Relaxed crystal structures

RuPt (P-6m2), relaxed in PBEsol:
{"group": "P-6m2", "cell": {"a": 2.737, "c": 4.38}, "sites": [["Pt", "1a", 0, 0, 0], ["Ru", "1d", "1/3", "2/3", 0.5]]}
